Relaxed structures from a DFT study of Zn on Al's site next to interstitial H in AlN (P63mc)

They can include metastable forms and reference structures, such as a clean host or a free molecule. Learned potentials proposed many of the starting structures, and made any amorphous part.

A periodic cell (Al149HN150Zn, charge +1, net moment 1 μB), relaxed in HSE06:
301
Lattice="15.5237 0 0 -7.7618 13.4439 0 0 0 14.9044" pbc="T T T"
Al -0.008 1.799 0.001
Al 3.069 1.827 0.02
Al 9.328 1.786 0.002
Al 12.424 1.794 -0.001
Al 4.635 4.516 0.001
Al 7.763 4.496 0.002
Al 3.096 7.18 -0.001
Al 9.317 7.174 -0.001
Al -4.656 9.849 0.001
Al 1.556 9.846 -0.001
Al -6.21 12.548 0.001
Al -3.093 12.5 0.02
Al 0.019 12.512 0.001
H 6.176 1.775 1.143
N 0.001 1.794 1.896
N 3.111 1.793 1.906
N 9.305 1.786 1.899
N 12.418 1.792 1.895
N -1.556 4.48 1.894
N 1.554 4.479 1.897
N 4.657 4.482 1.9
N 7.751 4.477 1.899
N 10.857 4.476 1.894
N -3.107 7.168 1.894
N -0.004 7.168 1.895
N 3.1 7.171 1.897
N 6.208 7.17 1.896
N 9.313 7.17 1.895
N -4.656 9.859 1.896
N -1.554 9.862 1.897
N 1.551 9.855 1.897
N 4.657 9.859 1.894
N 7.763 9.86 1.895
N 0.001 12.548 1.9
N 3.103 12.547 1.895
N 6.211 12.549 1.895
N -6.205 12.551 1.898
N -3.102 12.553 1.906
N 6.201 1.788 2.15
Al 1.543 0.896 2.491
Al 7.81 0.862 2.55
Al 10.872 0.893 2.484
Al 13.97 0.895 2.483
Al -0.004 3.587 2.483
Al 3.103 3.592 2.499
Al 9.31 3.583 2.49
Al 12.416 3.585 2.482
Al -1.555 6.273 2.482
Al 1.549 6.275 2.483
Al 4.652 6.284 2.486
Al 7.762 6.281 2.484
Al 10.865 6.272 2.482
Al -3.105 8.959 2.483
Al -0.001 8.959 2.483
Al 3.105 8.963 2.483
Al 6.209 8.965 2.481
Al 9.313 8.963 2.483
Al -4.662 11.644 2.491
Al -1.548 11.647 2.499
Al 1.559 11.642 2.486
Al 4.659 11.65 2.481
Al 7.761 11.651 2.483
Al 4.602 0.865 2.568
Al 6.204 3.644 2.55
N 1.552 0.898 4.386
N 4.644 0.889 4.436
N 7.769 0.89 4.425
N 10.865 0.897 4.381
N 13.971 0.896 4.379
N -0.002 3.585 4.379
N 3.105 3.584 4.393
N 6.207 3.595 4.426
N 9.309 3.583 4.388
N 12.417 3.585 4.378
N -1.554 6.273 4.379
N 1.55 6.274 4.379
N 4.655 6.274 4.383
N 7.761 6.273 4.381
N 10.865 6.273 4.378
N -3.106 8.962 4.379
N -0.001 8.962 4.379
N 3.105 8.963 4.379
N 6.21 8.964 4.377
N 9.314 8.963 4.379
N -4.656 11.651 4.386
N -1.553 11.653 4.393
N 1.551 11.65 4.383
N 4.658 11.652 4.377
N 7.763 11.652 4.379
Al -0.005 1.794 4.968
Al 3.092 1.796 4.997
Al 6.209 1.793 4.999
Al 9.324 1.794 4.988
Al 12.42 1.793 4.965
Al -1.555 4.482 4.966
Al 1.546 4.485 4.968
Al 4.649 4.491 4.991
Al 7.768 4.489 4.988
Al 10.868 4.482 4.966
Al -3.106 7.168 4.966
Al -0.003 7.169 4.966
Al 3.101 7.173 4.966
Al 6.209 7.174 4.966
Al 9.315 7.172 4.965
Al -4.658 9.854 4.968
Al -1.553 9.852 4.968
Al 1.552 9.855 4.966
Al 4.658 9.859 4.965
Al 7.761 9.859 4.966
Al -6.212 12.546 4.97
Al -3.108 12.535 4.997
Al 0.004 12.536 4.991
Al 3.107 12.546 4.966
Al 6.209 12.547 4.966
N -0.002 1.794 6.864
N 3.101 1.793 6.888
N 6.21 1.793 6.892
N 9.318 1.793 6.881
N 12.42 1.793 6.862
N -1.554 4.481 6.862
N 1.547 4.484 6.863
N 4.653 4.485 6.883
N 7.763 4.485 6.881
N 10.868 4.483 6.862
N -3.106 7.169 6.862
N -0.002 7.169 6.862
N 3.101 7.171 6.861
N 6.209 7.173 6.861
N 9.315 7.172 6.862
N -4.657 9.857 6.864
N -1.553 9.854 6.863
N 1.552 9.856 6.861
N 4.657 9.859 6.862
N 7.762 9.86 6.863
N -6.211 12.547 6.866
N -3.106 12.544 6.888
N 0.001 12.543 6.883
N 3.107 12.546 6.861
N 6.21 12.548 6.863
Al 10.875 0.892 7.449
Al 13.971 0.896 7.449
Al -0.004 3.586 7.45
Al 12.419 3.585 7.449
Al -1.554 6.273 7.449
Al 1.549 6.276 7.449
Al 4.655 6.286 7.449
Al 7.762 6.284 7.449
Al 10.867 6.275 7.449
Al -3.106 8.959 7.45
Al 0 8.959 7.449
Al 3.105 8.963 7.447
Al 6.209 8.966 7.449
Al 9.313 8.963 7.449
Al 1.561 11.644 7.448
Al 4.659 11.65 7.449
Al 1.543 0.893 7.453
Al 4.655 0.895 7.464
Al 7.767 0.893 7.46
Al 3.095 3.592 7.452
Al 6.209 3.591 7.46
Al 9.321 3.589 7.451
Al -4.665 11.645 7.453
Al -1.552 11.64 7.452
Al 7.759 11.65 7.45
N 1.545 0.893 9.348
N 10.876 0.891 9.343
N 13.972 0.895 9.347
N -0.003 3.585 9.348
N 3.094 3.591 9.343
N 9.32 3.589 9.343
N 12.418 3.584 9.347
N -1.554 6.273 9.347
N 1.55 6.276 9.346
N 4.656 6.287 9.341
N 7.762 6.285 9.343
N 10.865 6.274 9.347
N -3.107 8.96 9.348
N 0 8.96 9.346
N 3.106 8.964 9.344
N 6.21 8.966 9.347
N 9.313 8.964 9.347
N -4.663 11.647 9.349
N -1.553 11.64 9.343
N 1.562 11.644 9.341
N 4.66 11.651 9.347
N 7.762 11.652 9.348
N 4.659 0.898 9.375
N 7.766 0.893 9.366
N 6.209 3.59 9.366
Al -0.005 1.794 9.933
Al 3.088 1.802 9.911
Al 6.219 1.798 9.927
Al 9.334 1.798 9.912
Al 12.423 1.793 9.932
Al -1.555 4.482 9.933
Al 1.543 4.487 9.933
Al 4.64 4.498 9.909
Al 7.776 4.496 9.912
Al 10.871 4.484 9.934
Al -3.106 7.168 9.933
Al -0.003 7.169 9.932
Al 3.101 7.175 9.93
Al 6.208 7.177 9.932
Al 9.316 7.174 9.932
Al -1.552 9.848 9.933
Al -4.659 9.854 9.933
Al 1.555 9.853 9.93
Al 4.657 9.859 9.932
Al 7.761 9.86 9.933
Al -6.214 12.546 9.934
Al -3.105 12.529 9.911
Al 0.006 12.525 9.909
Al 3.11 12.544 9.932
Al 6.21 12.547 9.933
N -0.002 1.795 11.832
N 3.087 1.806 11.811
N 9.341 1.799 11.805
N 12.425 1.793 11.83
N -1.556 4.481 11.832
N 1.544 4.485 11.831
N 4.627 4.506 11.798
N 7.781 4.502 11.805
N 10.867 4.482 11.833
N -3.107 7.168 11.832
N -0.004 7.168 11.83
N 3.097 7.176 11.828
N 6.208 7.172 11.832
N 9.318 7.176 11.83
N 1.553 9.85 11.828
N -4.656 9.857 11.832
N -1.554 9.85 11.831
N 4.657 9.859 11.831
N 7.763 9.861 11.832
N -3.102 12.527 11.811
N 0.006 12.509 11.798
N 3.106 12.546 11.832
N 6.212 12.548 11.832
N -6.206 12.55 11.834
N 6.225 1.801 11.871
Al 7.837 0.84 12.33
Al 4.619 0.875 12.295
Al 6.198 3.678 12.331
Al 1.543 0.898 12.412
Al 10.882 0.894 12.415
Al 13.973 0.895 12.416
Al -0.006 3.588 12.417
Al 3.094 3.599 12.408
Al 9.317 3.587 12.409
Al 12.419 3.585 12.417
Al -1.555 6.273 12.416
Al 1.547 6.278 12.416
Al 4.646 6.293 12.415
Al 7.767 6.289 12.415
Al 10.866 6.274 12.417
Al -3.106 8.957 12.417
Al 0.001 8.957 12.416
Al 3.105 8.963 12.417
Al 6.21 8.967 12.417
Al 9.314 8.965 12.416
Al -4.661 11.643 12.412
Al -1.546 11.636 12.408
Al 1.563 11.633 12.415
Al 4.66 11.65 12.417
Al 7.762 11.652 12.417
N 4.526 0.821 14.231
N 7.872 0.799 14.231
Zn 6.294 1.841 14.204
N 6.18 3.729 14.231
N 1.552 0.899 14.314
N 10.877 0.893 14.315
N 13.975 0.896 14.315
N -0.003 3.587 14.317
N 3.101 3.594 14.312
N 9.298 3.576 14.313
N 12.414 3.584 14.316
N -1.556 6.272 14.315
N 1.549 6.277 14.315
N 4.643 6.296 14.314
N 7.764 6.284 14.315
N 10.863 6.271 14.316
N -3.105 8.96 14.317
N 0 8.958 14.315
N 3.106 8.964 14.314
N 6.211 8.967 14.315
N 9.315 8.966 14.315
N -1.547 11.644 14.312
N 1.565 11.629 14.314
N -4.655 11.651 14.314
N 4.662 11.651 14.315
N 7.767 11.655 14.316
Al -1.558 4.483 14.902
Al 1.542 4.491 14.903
Al 10.861 4.478 14.9
Al -3.107 7.165 14.902
Al -0.005 7.168 14.902
Al 6.205 7.178 14.9
Al -1.549 9.846 14.903
Al 4.658 9.86 14.901
Al 7.762 9.861 14.902
Al 3.109 12.541 14.9
Al 6.211 12.547 14.902

A periodic cell (Al149HN150Zn), relaxed in HSE06:
301
Lattice="15.5237 0 0 -7.7618 13.4439 0 0 0 14.9044" pbc="T T T"
Al -0.007 1.794 0
Al 12.425 1.794 0
Al 3.099 7.175 0
Al 9.318 7.175 0
Al -4.659 9.852 0
Al 1.553 9.852 0
H 6.209 1.796 1.165
N -0.003 1.795 1.899
N 3.106 1.79 1.902
N 9.312 1.79 1.902
N 12.421 1.795 1.899
N -1.553 4.483 1.897
N 1.554 4.48 1.898
N 4.659 4.481 1.902
N 7.758 4.481 1.902
N 10.863 4.48 1.898
N -3.104 7.17 1.897
N -0.002 7.17 1.897
N 3.101 7.171 1.899
N 6.209 7.17 1.898
N 9.317 7.171 1.899
N -4.657 9.856 1.899
N -1.553 9.862 1.898
N 1.551 9.856 1.899
N 4.656 9.859 1.897
N 7.762 9.859 1.897
N -6.209 12.548 1.898
N 3.104 12.548 1.898
N 6.209 12.548 1.897
N -3.107 12.55 1.902
N 0.001 12.55 1.902
N 6.209 1.793 2.173
Al 1.545 0.897 2.482
Al 4.603 0.865 2.548
Al 7.815 0.865 2.548
Al 10.872 0.897 2.482
Al 13.971 0.896 2.483
Al -0.001 3.587 2.482
Al 3.106 3.584 2.487
Al 6.209 3.647 2.549
Al 9.312 3.584 2.487
Al 12.419 3.587 2.482
Al -1.553 6.274 2.483
Al 1.55 6.274 2.482
Al 4.653 6.279 2.482
Al 7.765 6.279 2.482
Al 10.867 6.274 2.482
Al -3.104 8.962 2.482
Al -0.002 8.962 2.482
Al 3.104 8.963 2.483
Al 6.209 8.963 2.481
Al 9.313 8.963 2.483
Al -4.661 11.646 2.482
Al 1.555 11.646 2.482
Al -1.553 11.653 2.487
Al 4.657 11.651 2.481
Al 7.761 11.651 2.481
N 1.55 0.897 4.382
N 4.644 0.889 4.427
N 7.774 0.889 4.426
N 10.868 0.897 4.382
N 13.971 0.895 4.38
N -0.001 3.586 4.38
N 3.105 3.584 4.388
N 6.209 3.6 4.427
N 9.312 3.584 4.388
N 12.419 3.586 4.38
N -1.553 6.274 4.381
N 1.551 6.274 4.38
N 4.655 6.275 4.382
N 7.763 6.275 4.382
N 10.867 6.274 4.38
N -3.105 8.962 4.38
N -0.001 8.962 4.38
N 3.105 8.963 4.38
N 6.209 8.963 4.379
N 9.313 8.963 4.38
N -4.658 11.65 4.382
N 1.552 11.65 4.382
N -1.553 11.653 4.388
N 4.657 11.651 4.379
N 7.761 11.651 4.379
Al -0.003 1.793 4.966
Al 3.093 1.795 4.987
Al 6.209 1.793 4.988
Al 9.324 1.795 4.987
Al 12.421 1.793 4.966
Al -1.553 4.482 4.966
Al 1.549 4.483 4.966
Al 4.649 4.49 4.987
Al 7.769 4.49 4.987
Al 10.869 4.483 4.966
Al -3.105 7.17 4.966
Al -0.001 7.17 4.966
Al 3.102 7.172 4.966
Al 6.209 7.172 4.966
Al 9.316 7.172 4.966
Al -4.658 9.856 4.966
Al -1.553 9.856 4.966
Al 1.552 9.856 4.966
Al 4.657 9.859 4.966
Al 7.761 9.859 4.966
Al -6.212 12.547 4.965
Al -3.109 12.537 4.987
Al 0.003 12.537 4.987
Al 3.106 12.547 4.965
Al 6.209 12.547 4.966
N -0.002 1.794 6.863
N 3.099 1.794 6.879
N 6.209 1.793 6.881
N 9.318 1.794 6.879
N 12.42 1.794 6.863
N -1.553 4.482 6.864
N 1.548 4.483 6.862
N 4.653 4.485 6.879
N 7.765 4.485 6.879
N 10.87 4.483 6.862
N -3.105 7.17 6.864
N -0.001 7.17 6.864
N 3.102 7.171 6.863
N 6.209 7.173 6.862
N 9.315 7.171 6.863
N -4.658 9.857 6.863
N -1.553 9.855 6.862
N 1.552 9.857 6.863
N 4.657 9.859 6.864
N 7.761 9.859 6.864
N -6.212 12.547 6.862
N -3.107 12.543 6.879
N 0.001 12.543 6.879
N 3.106 12.547 6.862
N 6.209 12.547 6.864
Al 1.545 0.893 7.451
Al 4.655 0.895 7.459
Al 7.763 0.895 7.459
Al 10.873 0.893 7.451
Al 13.971 0.896 7.45
Al -0.002 3.586 7.45
Al 3.097 3.589 7.453
Al 6.209 3.587 7.459
Al 9.321 3.589 7.453
Al 12.42 3.586 7.45
Al -1.553 6.274 7.451
Al 1.551 6.275 7.45
Al 4.656 6.282 7.452
Al 7.762 6.282 7.451
Al 10.867 6.275 7.45
Al -3.106 8.961 7.45
Al 0 8.961 7.45
Al 3.105 8.963 7.45
Al 6.209 8.964 7.451
Al 9.313 8.963 7.45
Al -4.664 11.647 7.451
Al -1.553 11.643 7.453
Al 1.558 11.647 7.451
Al 4.658 11.651 7.451
Al 7.76 11.651 7.451
N 1.544 0.892 9.344
N 10.874 0.892 9.344
N 13.971 0.895 9.347
N -0.002 3.585 9.348
N 3.097 3.589 9.342
N 9.321 3.589 9.342
N 12.42 3.585 9.348
N -1.553 6.274 9.348
N 1.551 6.275 9.348
N 4.656 6.283 9.344
N 7.762 6.283 9.344
N 10.867 6.275 9.348
N -3.106 8.962 9.348
N 0 8.962 9.348
N 3.105 8.963 9.347
N 6.209 8.964 9.349
N 9.313 8.963 9.347
N -4.665 11.647 9.344
N -1.553 11.643 9.342
N 1.559 11.647 9.344
N 4.658 11.651 9.349
N 7.76 11.651 9.349
N 4.656 0.896 9.359
N 7.762 0.896 9.359
N 6.209 3.586 9.359
Al -0.003 1.793 9.935
Al 3.091 1.797 9.919
Al 6.209 1.793 9.945
Al 9.326 1.797 9.919
Al 12.421 1.793 9.935
Al -1.553 4.482 9.935
Al 1.548 4.484 9.936
Al 4.646 4.49 9.919
Al 7.772 4.49 9.919
Al 10.87 4.484 9.936
Al -3.105 7.17 9.935
Al -0.001 7.17 9.935
Al 3.103 7.173 9.935
Al 6.209 7.173 9.937
Al 9.315 7.173 9.935
Al -4.659 9.856 9.935
Al -1.553 9.854 9.936
Al 1.553 9.856 9.935
Al 4.657 9.859 9.936
Al 7.761 9.859 9.936
Al -6.212 12.546 9.937
Al -3.108 12.534 9.919
Al 0.002 12.534 9.919
Al 3.106 12.546 9.937
Al 6.209 12.548 9.936
N -0.006 1.794 11.831
N 3.079 1.802 11.806
N 9.338 1.802 11.806
N 12.424 1.794 11.831
N -1.553 4.482 11.833
N 1.547 4.484 11.833
N 4.636 4.498 11.806
N 7.782 4.498 11.806
N 10.871 4.484 11.833
N -3.104 7.17 11.833
N -0.002 7.17 11.833
N 3.1 7.174 11.831
N 6.209 7.17 11.835
N 9.318 7.174 11.831
N -4.659 9.853 11.831
N -1.553 9.853 11.833
N 1.553 9.853 11.831
N 4.656 9.859 11.833
N 7.761 9.859 11.833
N -6.21 12.548 11.835
N -3.11 12.522 11.806
N 0.004 12.522 11.806
N 3.104 12.548 11.835
N 6.209 12.548 11.833
N 6.209 1.793 11.865
Al 1.542 0.898 12.421
Al 4.597 0.862 12.368
Al 7.821 0.862 12.368
Al 10.876 0.898 12.421
Al 13.971 0.897 12.42
Al -0.002 3.586 12.42
Al 3.101 3.587 12.414
Al 9.317 3.587 12.414
Al 12.42 3.586 12.42
Al 6.209 3.654 12.368
Al -1.553 6.274 12.419
Al 1.55 6.275 12.42
Al 4.65 6.281 12.421
Al 7.768 6.281 12.421
Al 10.868 6.275 12.42
Al -3.106 8.961 12.42
Al 0 8.961 12.42
Al 3.104 8.963 12.42
Al 6.209 8.963 12.421
Al 9.314 8.963 12.42
Al -4.661 11.642 12.421
Al -1.553 11.648 12.414
Al 1.555 11.642 12.421
Al 4.657 11.651 12.421
Al 7.761 11.651 12.421
N 4.531 0.824 14.246
N 7.887 0.824 14.246
N 6.209 3.73 14.246
N 1.531 0.898 14.319
N 10.887 0.898 14.319
N 13.971 0.896 14.318
Zn 6.209 1.792 14.271
N -0.002 3.587 14.318
N 3.105 3.585 14.315
N 9.313 3.585 14.315
N 12.42 3.587 14.318
N -1.553 6.274 14.317
N 1.549 6.274 14.318
N 4.645 6.291 14.319
N 7.773 6.291 14.319
N 10.868 6.274 14.318
N -3.104 8.961 14.318
N -0.001 8.961 14.318
N 3.104 8.963 14.318
N 6.209 8.965 14.318
N 9.314 8.963 14.318
N -4.667 11.633 14.319
N 1.561 11.633 14.319
N -1.553 11.652 14.315
N 4.658 11.65 14.318
N 7.76 11.65 14.318
Al 3.095 1.787 14.897
Al 9.323 1.787 14.897
Al -1.553 4.483 14.903
Al 1.553 4.481 14.901
Al 4.657 4.492 14.897
Al 7.761 4.492 14.897
Al 10.865 4.481 14.901
Al -3.104 7.169 14.903
Al -0.002 7.169 14.903
Al 6.209 7.17 14.9
Al -1.553 9.861 14.901
Al 4.656 9.859 14.902
Al 7.762 9.859 14.902
Al -6.21 12.548 14.9
Al -3.115 12.543 14.897
Al 0.009 12.543 14.897
Al 3.104 12.548 14.9
Al 6.209 12.548 14.902

A periodic cell (Al149HN150Zn, charge -2), relaxed in HSE06:
301
Lattice="15.5237 0 0 -7.7618 13.4439 0 0 0 14.9044" pbc="T T T"
Al -0.001 1.795 0.005
Al 3.106 1.792 0.004
Al 6.213 1.794 0.006
Al 9.324 1.765 0
Al 12.403 1.769 0.005
Al -1.555 4.483 0.002
Al 1.55 4.481 0.005
Al 4.659 4.48 0.004
Al 7.761 4.481 0.002
Al 10.866 4.476 0.004
Al -3.101 7.174 0.004
Al 0.013 7.196 0.005
Al 6.192 7.193 0.003
Al 9.309 7.173 0.003
Al -4.657 9.859 0.002
Al -1.524 9.864 0
Al 4.524 9.936 0.04
Al 7.733 9.862 0.003
Al -6.207 12.547 0.004
Al -3.105 12.544 0.006
Al 1.673 9.927 0.052
Al 3.106 12.409 0.052
H 3.105 10.755 0.627
N 0.003 1.795 1.903
N 3.103 1.794 1.902
N 6.199 1.812 1.903
N 9.31 1.804 1.902
N 12.433 1.822 1.903
N -1.553 4.482 1.9
N 1.552 4.478 1.903
N 4.657 4.48 1.903
N 7.762 4.484 1.901
N 10.865 4.487 1.903
N -0.018 7.143 1.903
N -3.11 7.169 1.903
N 3.117 7.15 1.898
N 6.217 7.162 1.905
N 9.315 7.17 1.903
N 1.524 9.716 1.916
N -4.66 9.858 1.901
N -1.564 9.857 1.902
N 7.773 9.857 1.905
N -6.208 12.549 1.903
N -3.127 12.547 1.903
N 6.233 12.547 1.898
N -0.103 12.607 1.856
N 3.214 12.644 1.916
N 4.694 9.838 1.962
Al 1.552 0.896 2.484
Al 4.661 0.894 2.481
Al 7.757 0.889 2.477
Al 10.876 0.915 2.49
Al 13.965 0.892 2.479
Al -0.002 3.586 2.484
Al 3.105 3.586 2.484
Al 6.209 3.589 2.486
Al 9.312 3.583 2.483
Al 12.421 3.592 2.485
Al -1.557 6.268 2.485
Al 1.553 6.281 2.479
Al 4.66 6.274 2.484
Al 7.763 6.272 2.485
Al 10.865 6.275 2.487
Al -0.011 8.946 2.49
Al -3.104 8.966 2.483
Al 3.099 8.964 2.492
Al 6.222 8.956 2.495
Al 9.316 8.963 2.485
Zn 1.564 11.645 2.501
Al 7.763 11.65 2.484
Al -4.661 11.65 2.486
Al -1.548 11.659 2.477
Al 4.653 11.656 2.492
N 1.553 0.897 4.385
N 4.655 0.898 4.384
N 7.758 0.902 4.387
N 10.869 0.916 4.4
N 13.973 0.899 4.384
N -0.002 3.586 4.385
N 3.105 3.584 4.385
N 6.21 3.589 4.387
N 9.313 3.59 4.386
N 12.42 3.593 4.387
N -1.558 6.27 4.387
N 1.551 6.271 4.384
N 4.661 6.27 4.387
N 7.766 6.272 4.386
N 10.865 6.275 4.387
N -3.11 8.961 4.386
N -0.016 8.951 4.4
N 3.108 8.952 4.402
N 6.225 8.954 4.4
N 9.318 8.961 4.386
N -4.66 11.65 4.387
N -1.56 11.652 4.387
N 4.668 11.654 4.402
N 7.767 11.65 4.387
N 1.549 11.653 4.544
Al -0.001 1.793 4.965
Al 3.105 1.792 4.967
Al 6.211 1.792 4.964
Al 9.312 1.791 4.967
Al 12.419 1.797 4.968
Al -1.554 4.482 4.971
Al 1.552 4.482 4.965
Al 4.657 4.481 4.968
Al 7.763 4.481 4.97
Al 10.865 4.481 4.97
Al -3.105 7.171 4.97
Al -0.004 7.169 4.968
Al 3.105 7.169 4.967
Al 6.212 7.167 4.97
Al 9.314 7.17 4.971
Al -4.656 9.858 4.97
Al -1.552 9.862 4.967
Al 1.548 9.86 4.965
Al 4.658 9.858 4.956
Al 7.766 9.858 4.97
Al -6.209 12.548 4.968
Al -3.103 12.547 4.964
Al 0.002 12.547 4.974
Al 6.211 12.548 4.967
Al 3.102 12.551 4.966
N 0.003 1.795 6.865
N 3.103 1.794 6.866
N 6.204 1.798 6.865
N 9.311 1.799 6.868
N 12.424 1.801 6.867
N -1.553 4.482 6.871
N 1.552 4.478 6.865
N 4.656 4.479 6.867
N 7.762 4.483 6.87
N 10.866 4.483 6.87
N -3.107 7.17 6.87
N -0.005 7.161 6.867
N 3.106 7.159 6.867
N 6.212 7.165 6.868
N 9.314 7.17 6.871
N 1.549 9.837 6.878
N -4.659 9.858 6.87
N -1.559 9.859 6.868
N 4.661 9.857 6.863
N 7.767 9.859 6.868
N -6.208 12.55 6.867
N -3.113 12.55 6.865
N -0.023 12.561 6.883
N 3.122 12.562 6.878
N 6.22 12.552 6.867
Al 4.657 0.897 7.45
Al 10.869 0.901 7.447
Al 13.972 0.9 7.448
Al 1.55 6.272 7.448
Al -0.003 8.959 7.447
Al 3.105 8.959 7.441
Al 6.21 8.962 7.445
Al 1.552 11.652 7.404
Al 4.661 11.653 7.441
Al 1.552 0.897 7.452
Al 7.758 0.902 7.451
Al 0 3.585 7.453
Al 3.104 3.585 7.452
Al 6.209 3.586 7.453
Al 9.314 3.585 7.455
Al 12.419 3.586 7.457
Al -1.553 6.273 7.457
Al 4.659 6.272 7.45
Al 7.761 6.274 7.458
Al 10.866 6.274 7.457
Al -3.105 8.964 7.455
Al 9.314 8.963 7.458
Al -4.658 11.652 7.453
Al -1.559 11.652 7.451
Al 7.765 11.651 7.45
N 1.552 0.897 9.35
N 4.655 0.898 9.347
N 7.76 0.908 9.344
N 10.867 0.905 9.341
N 13.972 0.903 9.343
N 3.104 3.585 9.35
N 1.547 6.27 9.343
N 4.663 6.27 9.344
N -0.008 8.958 9.341
N 3.108 8.956 9.335
N 6.214 8.96 9.34
N -1.563 11.648 9.344
N 7.768 11.649 9.344
N 1.549 11.654 9.316
N 4.664 11.652 9.335
N -0.001 3.586 9.351
N 6.209 3.588 9.35
N 9.314 3.589 9.353
N 12.418 3.587 9.354
N -1.555 6.273 9.354
N 7.762 6.275 9.356
N 10.865 6.275 9.355
N -3.108 8.961 9.353
N 9.313 8.962 9.356
N -4.659 11.65 9.35
Al -0.002 1.793 9.939
Al 3.105 1.793 9.939
Al 6.209 1.794 9.936
Al 9.317 1.791 9.938
Al 12.416 1.79 9.941
Al -1.553 4.482 9.943
Al 1.551 4.483 9.939
Al 4.657 4.483 9.938
Al 7.762 4.482 9.943
Al 10.866 4.481 9.943
Al -3.105 7.171 9.943
Al 0.001 7.174 9.941
Al 3.104 7.165 9.921
Al 6.207 7.175 9.942
Al 9.313 7.171 9.944
Al -4.658 9.859 9.943
Al -1.55 9.858 9.938
Al 1.551 9.863 9.911
Al 4.658 9.859 9.921
Al 7.756 9.858 9.942
Al -6.21 12.547 9.938
Al -3.106 12.548 9.936
Al -0.002 12.549 9.909
Al 3.101 12.547 9.911
Al 6.213 12.551 9.921
N 0.001 1.796 11.834
N 3.104 1.793 11.835
N 6.204 1.797 11.829
N 9.317 1.792 11.831
N 12.417 1.79 11.835
N -1.554 4.482 11.839
N 1.551 4.479 11.834
N 4.657 4.479 11.833
N 7.762 4.483 11.839
N 10.866 4.482 11.839
N 3.103 7.149 11.802
N -3.106 7.171 11.839
N 0.002 7.173 11.835
N 6.206 7.177 11.839
N 9.313 7.171 11.84
N -4.659 9.858 11.839
N -1.55 9.857 11.831
N 1.553 9.861 11.796
N 4.656 9.86 11.801
N 7.754 9.859 11.839
N -6.208 12.549 11.833
N 3.103 12.546 11.796
N -3.111 12.55 11.829
N -0.017 12.558 11.793
N 6.228 12.56 11.802
Al 1.551 0.896 12.424
Al 4.658 0.896 12.424
Al 7.761 0.893 12.414
Al 10.864 0.873 12.44
Al 13.97 0.893 12.423
Al -0.001 3.586 12.426
Al 3.104 3.586 12.424
Al 6.209 3.584 12.425
Al 9.315 3.578 12.429
Al 12.417 3.578 12.428
Al -1.548 6.279 12.428
Al 1.554 6.277 12.423
Al 4.652 6.276 12.422
Al 7.755 6.279 12.429
Al 10.866 6.274 12.428
Al -3.098 8.966 12.429
Al 0.019 8.976 12.44
Al 3.102 8.951 12.388
Al 6.185 8.977 12.449
Al 9.307 8.966 12.429
Al -4.657 11.653 12.425
Al -1.55 11.653 12.414
Al 1.539 11.659 12.394
Al 4.666 11.66 12.388
Al 7.758 11.655 12.422
N 3.108 8.873 14.233
N 1.475 11.696 14.241
N 4.737 11.693 14.233
N 1.554 0.898 14.321
N 4.655 0.898 14.321
N 7.75 0.917 14.301
N 10.865 0.863 14.323
N 13.982 0.909 14.319
N 0 3.585 14.322
N 3.104 3.583 14.321
N 6.208 3.587 14.319
N 9.314 3.582 14.323
N 12.417 3.581 14.322
N -1.55 6.278 14.322
N 1.547 6.259 14.319
N 4.662 6.257 14.317
N 7.755 6.28 14.324
N 10.865 6.275 14.324
N -3.102 8.964 14.323
N 0.028 8.98 14.323
N 6.171 8.985 14.34
N 9.306 8.965 14.324
N -4.659 11.652 14.319
N -1.576 11.651 14.301
N 7.779 11.655 14.317
Al 3.105 7.159 14.898
Al -0.02 12.559 14.901
Al 6.219 12.553 14.898
